Relaxed structures from a DFT study of the coincidence interface of NiAl(110) with Si-terminated 3C-SiC(111)

They can include metastable forms and reference structures, such as a clean host or a free molecule. Learned potentials proposed many of the starting structures, and made any amorphous part.

A slab (Al39C56Ni39Si56), relaxed in r2SCAN with the first 28 atoms held:
190
Lattice="0 8.0993 0 -14.3177 0 0 0 0 28.8636" pbc="T T F"
Si 0 0 22.235
Si -3.068 0.579 22.235
Si -6.136 1.157 22.235
Si -9.204 1.736 22.235
Si -12.272 2.314 22.235
Si -1.023 2.893 22.235
Si -4.091 3.471 22.235
Si -7.159 4.05 22.235
Si -10.227 4.628 22.235
Si -13.295 5.207 22.235
Si -2.045 5.785 22.235
Si -5.113 6.364 22.235
Si -8.182 6.942 22.235
Si -11.25 7.521 22.235
C -4.773 0 22.864
C -7.841 0.579 22.864
C -10.909 1.157 22.864
C -13.977 1.736 22.864
C -2.727 2.314 22.864
C -5.795 2.893 22.864
C -8.863 3.471 22.864
C -11.931 4.05 22.864
C -0.682 4.628 22.864
C -3.75 5.207 22.864
C -6.818 5.785 22.864
C -9.886 6.364 22.864
C -12.954 6.942 22.864
C -1.704 7.521 22.864
Al -9.611 3.578 6.25
Al -6.764 3.575 6.21
Al -3.873 3.576 6.194
Al -0.995 3.574 6.216
Al -12.464 7.629 6.225
Al -9.598 7.626 6.238
Al -6.735 7.625 6.218
Al -3.885 7.625 6.196
Al -1.021 7.63 6.201
Al -12.458 3.576 6.252
Ni -13.885 1.546 6.399
Ni -11.024 1.55 6.421
Ni -8.175 1.551 6.417
Ni -5.322 1.558 6.376
Ni -2.454 1.554 6.371
Ni -13.885 5.607 6.385
Ni -11.041 5.607 6.415
Ni -8.181 5.604 6.407
Ni -5.318 5.591 6.358
Ni -2.44 5.6 6.354
Al -6.731 1.539 8.313
Al -3.875 1.549 8.277
Al -12.472 1.563 8.321
Al -9.591 1.551 8.338
Al -1.023 1.563 8.278
Ni -5.306 3.57 8.289
Ni -2.433 3.579 8.314
Al -12.488 5.6 8.316
Al -9.615 5.59 8.328
Al -6.714 5.594 8.298
Al -3.879 5.601 8.251
Al -1.019 5.607 8.257
Ni -13.933 7.643 8.336
Ni -11.041 7.625 8.327
Ni -8.15 7.605 8.348
Ni -2.456 7.638 8.348
Ni -13.911 3.575 8.389
Ni -11.037 3.578 8.414
Ni -8.162 3.587 8.37
Ni -5.292 7.615 8.358
Ni -2.47 5.612 10.199
Ni -11.039 1.54 10.34
Ni -13.956 1.586 10.299
Ni -5.265 1.563 10.298
Ni -2.42 1.586 10.274
Al -6.705 3.551 10.347
Al -3.83 3.574 10.316
Ni -5.236 5.546 10.311
Ni -11.109 5.586 10.345
Ni -8.137 5.564 10.284
Ni -13.97 5.657 10.295
Al -12.522 7.639 10.32
Al -9.606 7.589 10.32
Ni -8.132 1.497 10.358
Al -12.503 3.579 10.427
Al -9.581 3.552 10.41
Al -1.029 3.669 10.437
Al -6.676 7.587 10.368
Al -3.873 7.63 10.4
Al -1.087 7.618 10.399
Ni -11.102 7.56 12.244
Al -12.448 1.525 12.314
Al -9.573 1.458 12.313
Al -6.688 1.48 12.3
Al -3.869 1.604 12.275
Al -1.006 1.688 12.34
Ni -5.164 3.582 12.327
Al -3.703 5.548 12.34
Al -12.657 5.612 12.324
Al -9.628 5.588 12.324
Ni -1.215 5.719 12.332
Ni -8.17 7.45 12.289
Ni -14.014 7.762 12.316
Ni -8.005 3.563 12.419
Al -6.692 5.567 12.352
Ni -10.956 3.601 12.462
Ni -5.258 7.491 12.524
Ni -2.515 7.804 12.544
Si -1.053 2.799 14.61
Si -4.197 3.427 14.559
Si -7.219 3.965 14.629
Si -2.034 5.763 14.556
Si -5.157 6.364 14.643
Si -8.225 6.92 14.594
Si -11.282 7.478 14.575
Si -0.007 8.036 14.605
Si -3.101 0.509 14.67
Si -6.17 1.091 14.725
Si -9.234 1.69 14.739
Si -12.279 2.271 14.706
Si -10.275 4.518 14.671
Si -13.3 5.164 14.667
C -2.79 2.285 15.238
C -0.704 4.565 15.212
C -3.771 5.178 15.2
C -6.855 5.738 15.244
C -9.916 6.304 15.247
C -7.868 0.526 15.333
C -10.934 1.098 15.329
C -13.996 1.678 15.301
C -5.845 2.85 15.311
C -8.898 3.426 15.347
C -11.966 4.003 15.342
C -12.966 6.905 15.3
C -1.715 7.477 15.285
C -4.791 8.065 15.34
Si -0.708 4.585 17.144
Si -3.77 5.174 17.137
Si -7.866 0.533 17.213
Si -10.937 1.108 17.207
Si -14.002 1.691 17.184
Si -2.767 2.283 17.151
Si -5.824 2.857 17.195
Si -8.886 3.433 17.221
Si -11.957 4.01 17.217
Si -6.844 5.745 17.164
Si -9.91 6.318 17.164
Si -12.972 6.909 17.181
Si -1.726 7.481 17.178
Si -4.795 8.062 17.219
C -12.638 0.546 17.82
C -1.396 1.13 17.785
C -4.453 1.71 17.808
C -7.519 2.28 17.824
C -10.589 2.856 17.826
C -13.666 3.439 17.798
C -2.409 4.023 17.765
C -5.468 4.605 17.781
C -8.538 5.181 17.804
C -11.605 5.756 17.807
C -0.36 6.325 17.784
C -3.425 6.905 17.795
C -6.495 7.481 17.811
C -9.566 8.057 17.812
Si -12.634 0.553 19.711
Si -1.386 1.134 19.693
Si -4.446 1.714 19.706
Si -7.513 2.288 19.715
Si -10.585 2.866 19.717
Si -13.66 3.448 19.701
Si -2.404 4.027 19.684
Si -5.465 4.608 19.692
Si -8.535 5.186 19.704
Si -11.604 5.763 19.705
Si -0.358 6.335 19.692
Si -3.422 6.912 19.7
Si -6.492 7.491 19.71
Si -9.562 8.069 19.71
C -3.081 0.559 20.3
C -6.144 1.138 20.307
C -9.215 1.715 20.309
C -12.29 2.299 20.307
C -1.041 2.877 20.296
C -4.1 3.458 20.296
C -7.165 4.036 20.301
C -10.235 4.613 20.306
C -13.306 5.191 20.3
C -2.055 5.765 20.297
C -5.121 6.346 20.303
C -8.191 6.925 20.31
C -11.263 7.505 20.31
C -0.019 8.081 20.297

A slab (Al40C56Ni40Si56), relaxed in r2SCAN with the first 28 atoms held:
192
Lattice="0 8.0993 0 -14.3177 0 0 0 0 28.8636" pbc="T T F"
Si 0 0 22.235
Si -3.068 0.579 22.235
Si -6.136 1.157 22.235
Si -9.204 1.736 22.235
Si -12.272 2.314 22.235
Si -1.023 2.893 22.235
Si -4.091 3.471 22.235
Si -7.159 4.05 22.235
Si -10.227 4.628 22.235
Si -13.295 5.207 22.235
Si -2.045 5.785 22.235
Si -5.113 6.364 22.235
Si -8.182 6.942 22.235
Si -11.25 7.521 22.235
C -4.773 0 22.864
C -7.841 0.579 22.864
C -10.909 1.157 22.864
C -13.977 1.736 22.864
C -2.727 2.314 22.864
C -5.795 2.893 22.864
C -8.863 3.471 22.864
C -11.931 4.05 22.864
C -0.682 4.628 22.864
C -3.75 5.207 22.864
C -6.818 5.785 22.864
C -9.886 6.364 22.864
C -12.954 6.942 22.864
C -1.704 7.521 22.864
Al -8.299 1.773 6.142
Al -5.394 1.774 6.126
Al -5.445 5.826 6.138
Al -14.01 1.773 6.187
Al -11.164 1.772 6.168
Al -2.539 1.775 6.157
Al -13.986 5.825 6.184
Al -11.143 5.826 6.194
Al -8.292 5.825 6.172
Al -2.541 5.825 6.153
Ni -12.573 3.799 6.348
Ni -9.725 3.794 6.326
Ni -6.853 3.79 6.315
Ni -3.983 3.807 6.307
Ni -1.113 3.806 6.335
Ni -3.968 7.841 6.306
Ni -6.865 7.863 6.316
Ni -12.576 7.846 6.388
Ni -1.097 7.841 6.356
Ni -9.742 7.855 6.353
Ni -6.833 1.764 8.225
Al -8.274 3.796 8.22
Al -5.413 3.8 8.204
Al -2.566 3.803 8.23
Ni -4.005 5.834 8.231
Al -8.292 7.838 8.231
Al -5.414 7.848 8.191
Al -2.555 7.858 8.239
Ni -12.58 1.784 8.311
Ni -9.717 1.772 8.256
Ni -3.975 1.769 8.285
Ni -1.133 1.784 8.328
Al -14.01 3.803 8.253
Al -11.13 3.799 8.255
Ni -12.562 5.814 8.337
Ni -6.864 5.829 8.322
Ni -1.123 5.825 8.271
Al -11.143 7.839 8.298
Al -14.009 7.855 8.296
Ni -9.703 5.813 8.352
Al -8.24 1.746 10.242
Ni -6.819 3.716 10.195
Ni -12.554 3.809 10.24
Ni -9.649 3.754 10.248
Ni -4.021 3.859 10.23
Ni -1.149 3.858 10.235
Ni -4.033 7.84 10.208
Ni -6.825 7.873 10.177
Al -14.03 1.795 10.331
Al -11.119 1.762 10.291
Al -5.367 1.778 10.298
Al -2.586 1.811 10.34
Al -14.03 5.846 10.318
Al -5.469 5.818 10.316
Al -2.612 5.852 10.25
Ni -12.58 7.846 10.338
Ni -9.67 7.825 10.296
Ni -1.173 7.864 10.294
Al -11.109 5.814 10.382
Al -8.238 5.789 10.391
Ni -9.585 1.745 12.248
Al -2.59 3.845 12.237
Al -8.229 7.819 12.25
Al -5.449 7.834 12.249
Al -2.614 7.909 12.247
Ni -6.753 1.687 12.287
Ni -12.525 1.869 12.284
Al -8.211 3.742 12.264
Al -14.016 3.825 12.273
Al -11.1 3.771 12.282
Al -5.434 3.799 12.255
Ni -12.666 5.761 12.34
Ni -4.101 5.891 12.313
Ni -1.307 5.86 12.266
Al -14.045 7.898 12.28
Al -11.133 7.877 12.284
Ni -1.142 1.939 12.392
Ni -3.952 1.85 12.547
Ni -9.648 5.714 12.494
Ni -6.876 5.753 13.065
Si -2.035 5.739 14.546
Si -6.215 1.136 14.574
Si -9.279 1.685 14.562
Si -12.319 2.232 14.599
Si -1.042 2.785 14.636
Si -13.288 5.174 14.605
Si -5.09 6.31 14.61
Si -3.139 0.584 14.655
Si -4.104 3.351 14.651
Si -7.176 3.988 14.713
Si -10.233 4.602 14.658
Si -8.243 6.881 14.714
Si -11.3 7.471 14.717
Si -0.044 8.069 14.71
C -0.685 4.568 15.234
C -3.745 5.136 15.229
C -7.896 0.543 15.262
C -10.943 1.121 15.308
C -13.995 1.692 15.34
C -2.735 2.272 15.349
C -5.818 2.843 15.3
C -8.885 3.42 15.274
C -11.942 3.995 15.261
C -6.825 5.749 15.276
C -9.924 6.322 15.337
C -12.995 6.897 15.323
C -1.764 7.484 15.266
C -4.835 8.066 15.255
Si -7.877 0.543 17.171
Si -10.935 1.123 17.189
Si -13.995 1.698 17.206
Si -2.742 2.274 17.215
Si -5.816 2.849 17.193
Si -8.885 3.426 17.18
Si -11.95 4.005 17.168
Si -0.697 4.586 17.151
Si -3.76 5.163 17.154
Si -6.832 5.751 17.195
Si -9.914 6.324 17.222
Si -12.985 6.901 17.205
Si -1.744 7.483 17.17
Si -4.813 8.062 17.165
C -12.629 0.545 17.819
C -1.381 1.118 17.815
C -4.453 1.698 17.803
C -7.518 2.28 17.797
C -10.581 2.865 17.802
C -13.65 3.446 17.799
C -2.397 4.024 17.794
C -5.465 4.599 17.785
C -8.532 5.172 17.797
C -11.613 5.747 17.811
C -0.373 6.329 17.791
C -3.442 6.909 17.78
C -6.505 7.494 17.792
C -9.565 8.071 17.811
Si -12.627 0.553 19.711
Si -1.379 1.128 19.709
Si -4.449 1.707 19.704
Si -7.515 2.287 19.702
Si -10.581 2.87 19.703
Si -13.65 3.451 19.7
Si -2.398 4.03 19.698
Si -5.464 4.605 19.698
Si -8.532 5.18 19.706
Si -11.608 5.758 19.71
Si -0.363 6.338 19.698
Si -3.43 6.917 19.692
Si -6.495 7.497 19.701
Si -9.559 8.076 19.709
C -3.081 0.558 20.302
C -6.148 1.139 20.302
C -9.214 1.72 20.305
C -12.281 2.3 20.303
C -1.032 2.876 20.3
C -4.099 3.454 20.296
C -7.164 4.031 20.298
C -10.233 4.612 20.303
C -13.309 5.192 20.304
C -2.061 5.771 20.3
C -5.126 6.348 20.297
C -8.191 6.924 20.302
C -11.258 7.502 20.308
C -0.01 8.079 20.306

A slab (Al41C56Ni41Si56), relaxed in r2SCAN with the first 28 atoms held:
194
Lattice="0 8.0993 0 -14.3177 0 0 0 0 28.8636" pbc="T T F"
Si 0 0 22.235
Si -3.068 0.579 22.235
Si -6.136 1.157 22.235
Si -9.204 1.736 22.235
Si -12.272 2.314 22.235
Si -1.023 2.893 22.235
Si -4.091 3.471 22.235
Si -7.159 4.05 22.235
Si -10.227 4.628 22.235
Si -13.295 5.207 22.235
Si -2.045 5.785 22.235
Si -5.113 6.364 22.235
Si -8.182 6.942 22.235
Si -11.25 7.521 22.235
C -4.773 0 22.864
C -7.841 0.579 22.864
C -10.909 1.157 22.864
C -13.977 1.736 22.864
C -2.727 2.314 22.864
C -5.795 2.893 22.864
C -8.863 3.471 22.864
C -11.931 4.05 22.864
C -0.682 4.628 22.864
C -3.75 5.207 22.864
C -6.818 5.785 22.864
C -9.886 6.364 22.864
C -12.954 6.942 22.864
C -1.704 7.521 22.864
Al -12.701 5.13 5.926
Al -9.786 5.122 5.922
Al -12.697 1.073 5.957
Al -9.805 1.074 5.961
Al -6.901 1.071 6.027
Al -1.228 1.078 6.038
Al -6.884 5.127 6.034
Al -1.248 5.125 6.017
Al -4.052 1.074 6.078
Ni -11.278 3.109 6.088
Ni -8.322 3.096 6.137
Al -4.067 5.126 6.09
Ni -14.146 7.147 6.139
Ni -11.238 7.143 6.097
Ni -14.141 3.108 6.156
Ni -8.328 7.146 6.156
Ni -2.658 7.156 6.248
Ni -5.455 3.09 6.254
Ni -2.647 3.098 6.259
Ni -5.469 7.157 6.256
Al -12.682 3.093 8.022
Al -9.837 3.088 7.961
Ni -11.248 5.124 8.027
Ni -8.414 5.108 8.047
Al -12.663 7.149 7.993
Al -9.813 7.157 8.005
Ni -11.279 1.076 8.089
Ni -8.393 1.077 8.09
Al -6.936 3.102 8.103
Al -1.175 3.089 8.132
Ni -14.079 5.135 8.073
Al -6.944 7.153 8.124
Al -1.186 7.154 8.117
Ni -14.073 1.059 8.159
Ni -5.491 1.084 8.174
Ni -2.611 1.067 8.218
Al -4.052 3.105 8.205
Ni -5.474 5.127 8.237
Ni -2.616 5.137 8.207
Al -4.069 7.151 8.202
Ni -11.243 3.137 9.972
Ni -8.52 3.084 9.984
Al -7.082 5.148 10.037
Ni -11.251 7.098 9.979
Al -9.906 1.077 10.086
Al -7.015 1.085 10.112
Ni -13.998 3.065 10.134
Al -12.615 5.106 10.089
Al -9.835 5.146 10.072
Al -1.069 5.11 10.121
Ni -13.966 7.123 10.056
Ni -8.48 7.214 10.079
Al -12.614 1.058 10.215
Al -4.067 1.065 10.204
Al -1.108 1.054 10.227
Ni -5.548 3.128 10.209
Ni -2.529 3.069 10.184
Ni -2.559 7.153 10.166
Al -3.988 5.129 10.27
Ni -5.56 7.153 10.259
Al -7.326 2.983 11.998
Ni -5.634 1.07 12.12
Al -12.585 3.071 12.114
Al -9.947 3.133 12.068
Ni -8.443 5.26 12.111
Al -12.563 7.158 12.148
Al -9.931 7.198 12.089
Ni -2.599 0.947 12.2
Ni -8.75 1.153 12.196
Al -3.825 3.058 12.152
Al -1.048 3.074 12.194
Ni -13.846 5.136 12.187
Ni -11.148 5.115 12.198
Ni -2.155 5.202 12.161
Al -4.012 7.159 12.219
Al -1.005 7.175 12.16
Al -7.194 7.382 12.169
Al -5.942 5.121 12.316
Ni -13.964 0.983 12.413
Ni -11.271 1.084 12.933
Ni -4.028 5.104 13.433
Ni -5.679 3.062 13.478
Si -3.062 0.536 14.543
Si -9.214 1.666 14.523
Si -10.319 4.607 14.496
Si -13.373 5.151 14.51
Si -6.133 1.082 14.591
Si -2.057 5.702 14.596
Si -8.194 6.864 14.616
Si -11.301 7.474 14.643
Si -0.016 8.081 14.599
Si -12.335 2.251 14.683
Si -1.047 2.84 14.683
Si -7.219 4.019 14.75
Si -5.171 6.329 14.816
Si -4.073 3.397 14.944
C -7.852 0.53 15.221
C -10.92 1.118 15.243
C -8.941 3.43 15.198
C -11.99 4.015 15.217
C -9.918 6.325 15.211
C -12.992 6.888 15.225
C -1.718 7.464 15.222
C -14.007 1.689 15.317
C -2.717 2.233 15.34
C -0.71 4.583 15.288
C -4.768 8.076 15.284
C -5.841 2.819 15.42
C -3.75 5.179 15.423
C -6.869 5.748 15.352
Si -7.861 0.545 17.148
Si -8.914 3.43 17.14
Si -11.97 4.014 17.136
Si -9.914 6.325 17.141
Si -12.983 6.895 17.142
Si -1.722 7.473 17.15
Si -10.931 1.118 17.166
Si -14 1.691 17.202
Si -2.734 2.258 17.231
Si -0.704 4.591 17.176
Si -6.852 5.749 17.232
Si -4.783 8.077 17.192
Si -5.831 2.852 17.259
Si -3.764 5.178 17.268
C -12.625 0.536 17.778
C -1.373 1.106 17.812
C -4.446 1.707 17.835
C -7.546 2.285 17.795
C -10.602 2.862 17.766
C -13.654 3.44 17.792
C -2.395 4.012 17.829
C -5.479 4.602 17.845
C -8.561 5.169 17.782
C -11.611 5.752 17.759
C -0.356 6.333 17.783
C -3.418 6.928 17.817
C -6.494 7.503 17.795
C -9.563 8.067 17.762
Si -12.623 0.547 19.693
Si -1.371 1.123 19.712
Si -4.447 1.712 19.728
Si -7.535 2.29 19.703
Si -10.591 2.867 19.687
Si -13.647 3.447 19.697
Si -2.393 4.023 19.722
Si -5.476 4.608 19.733
Si -8.553 5.179 19.695
Si -11.608 5.758 19.68
Si -0.352 6.339 19.693
Si -3.417 6.927 19.716
Si -6.496 7.505 19.703
Si -9.563 8.072 19.685
C -3.074 0.566 20.315
C -6.156 1.148 20.303
C -9.228 1.716 20.293
C -12.283 2.292 20.292
C -1.026 2.87 20.305
C -4.1 3.458 20.315
C -7.183 4.034 20.303
C -10.247 4.608 20.291
C -13.303 5.19 20.292
C -2.05 5.771 20.304
C -5.124 6.357 20.307
C -8.196 6.924 20.288
C -11.257 7.498 20.288
C -0.002 8.078 20.3

A slab (Al40C56Ni40Si56), relaxed in r2SCAN with the first 28 atoms held:
192
Lattice="0 8.0993 0 -14.3177 0 0 0 0 28.8636" pbc="T T F"
Si 0 0 22.235
Si -3.068 0.579 22.235
Si -6.136 1.157 22.235
Si -9.204 1.736 22.235
Si -12.272 2.314 22.235
Si -1.023 2.893 22.235
Si -4.091 3.471 22.235
Si -7.159 4.05 22.235
Si -10.227 4.628 22.235
Si -13.295 5.207 22.235
Si -2.045 5.785 22.235
Si -5.113 6.364 22.235
Si -8.182 6.942 22.235
Si -11.25 7.521 22.235
C -4.773 0 22.864
C -7.841 0.579 22.864
C -10.909 1.157 22.864
C -13.977 1.736 22.864
C -2.727 2.314 22.864
C -5.795 2.893 22.864
C -8.863 3.471 22.864
C -11.931 4.05 22.864
C -0.682 4.628 22.864
C -3.75 5.207 22.864
C -6.818 5.785 22.864
C -9.886 6.364 22.864
C -12.954 6.942 22.864
C -1.704 7.521 22.864
Al -1.353 2.36 6.138
Al -4.206 6.407 6.142
Al -1.301 6.408 6.126
Al -12.765 2.36 6.153
Al -9.893 2.36 6.185
Al -7.05 2.361 6.194
Al -4.199 2.36 6.171
Al -12.764 6.409 6.157
Al -9.918 6.407 6.187
Al -7.072 6.406 6.167
Ni -14.207 0.342 6.307
Ni -11.338 0.341 6.335
Ni -8.48 0.334 6.347
Ni -5.632 0.329 6.326
Ni -2.76 0.324 6.315
Ni -14.193 4.375 6.306
Ni -2.771 4.397 6.316
Ni -11.321 4.376 6.357
Ni -8.483 4.381 6.388
Ni -5.65 4.39 6.353
Al -12.791 0.338 8.23
Al -4.181 0.33 8.22
Al -1.32 0.334 8.204
Ni -14.23 2.368 8.23
Al -12.78 4.393 8.24
Al -4.199 4.373 8.23
Al -1.321 4.383 8.191
Ni -2.74 6.398 8.225
Al -9.917 0.338 8.254
Al -7.037 0.334 8.254
Ni -8.469 2.348 8.338
Ni -11.347 2.36 8.271
Ni -2.771 2.364 8.322
Al -9.916 4.39 8.297
Al -7.051 4.373 8.298
Ni -14.2 6.403 8.285
Ni -11.358 6.418 8.327
Ni -8.487 6.419 8.31
Ni -5.625 6.406 8.256
Ni -5.609 2.348 8.352
Ni -8.46 0.343 10.24
Ni -5.556 0.288 10.247
Ni -2.726 0.25 10.195
Ni -14.246 0.393 10.229
Ni -11.374 0.393 10.235
Al -12.837 2.386 10.249
Ni -14.258 4.375 10.208
Ni -2.732 4.408 10.177
Al -4.147 6.38 10.242
Al -9.937 2.38 10.319
Al -1.375 2.352 10.316
Ni -11.397 4.399 10.294
Ni -8.487 4.38 10.338
Ni -5.577 4.36 10.295
Al -12.811 6.444 10.34
Al -9.937 6.429 10.331
Al -7.027 6.396 10.291
Al -1.274 6.411 10.298
Al -7.015 2.349 10.383
Al -4.145 2.323 10.391
Al -12.815 0.379 12.237
Al -12.839 4.443 12.247
Al -4.136 4.353 12.249
Al -1.357 4.368 12.25
Ni -5.493 6.378 12.247
Al -7.006 0.305 12.282
Al -4.118 0.275 12.263
Al -1.34 0.332 12.255
Al -9.923 0.36 12.273
Ni -8.572 2.296 12.341
Ni -11.533 2.393 12.266
Ni -0.007 2.425 12.313
Al -9.952 4.432 12.28
Al -7.04 4.412 12.284
Ni -2.661 6.319 12.287
Ni -8.432 6.503 12.284
Ni -11.367 6.573 12.391
Ni -5.552 2.25 12.497
Ni -14.177 6.482 12.548
Ni -2.784 2.284 13.062
Si -12.264 2.268 14.546
Si -9.199 1.704 14.606
Si -1 2.84 14.611
Si -2.126 5.765 14.574
Si -5.189 6.314 14.562
Si -8.23 6.861 14.598
Si -11.271 7.414 14.636
Si -3.086 0.518 14.712
Si -6.144 1.131 14.659
Si -4.154 3.41 14.713
Si -7.211 4 14.716
Si -10.273 4.598 14.71
Si -13.367 5.213 14.656
Si -0.014 7.979 14.651
C -10.914 1.098 15.234
C -13.974 1.665 15.229
C -7.852 0.524 15.262
C -2.736 2.279 15.276
C -5.835 2.851 15.337
C -8.906 3.426 15.323
C -11.992 4.014 15.265
C -0.746 4.595 15.255
C -3.807 5.171 15.261
C -6.854 5.75 15.308
C -9.905 6.321 15.339
C -12.963 6.901 15.349
C -1.729 7.472 15.3
C -4.795 8.049 15.274
Si -7.86 0.534 17.169
Si -10.925 1.115 17.152
Si -13.989 1.692 17.155
Si -2.742 2.281 17.195
Si -5.825 2.853 17.222
Si -8.896 3.431 17.205
Si -11.972 4.012 17.17
Si -0.723 4.591 17.165
Si -3.787 5.171 17.171
Si -6.845 5.751 17.189
Si -9.906 6.327 17.206
Si -12.97 6.903 17.215
Si -1.726 7.477 17.193
Si -4.795 8.054 17.18
C -12.626 0.553 17.794
C -1.376 1.128 17.785
C -4.442 1.701 17.797
C -7.524 2.276 17.811
C -10.601 2.858 17.791
C -13.671 3.439 17.78
C -2.416 4.023 17.791
C -5.476 4.6 17.811
C -8.54 5.174 17.819
C -11.609 5.746 17.815
C -0.363 6.327 17.803
C -3.429 6.908 17.797
C -6.492 7.493 17.802
C -9.56 8.074 17.799
Si -12.627 0.558 19.698
Si -1.375 1.133 19.698
Si -4.442 1.709 19.706
Si -7.518 2.286 19.71
Si -10.591 2.866 19.698
Si -13.658 3.445 19.692
Si -2.406 4.026 19.701
Si -5.47 4.605 19.709
Si -8.537 5.181 19.711
Si -11.607 5.756 19.709
Si -0.359 6.335 19.704
Si -3.426 6.915 19.702
Si -6.492 7.498 19.704
Si -9.56 8.079 19.701
C -3.074 0.559 20.298
C -6.144 1.141 20.303
C -9.22 1.721 20.304
C -12.289 2.3 20.3
C -1.037 2.876 20.297
C -4.101 3.453 20.302
C -7.169 4.031 20.307
C -10.238 4.607 20.306
C -13.31 5.186 20.302
C -2.059 5.767 20.302
C -5.124 6.348 20.305
C -8.192 6.928 20.303
C -11.261 7.504 20.3
C -0.009 8.082 20.296
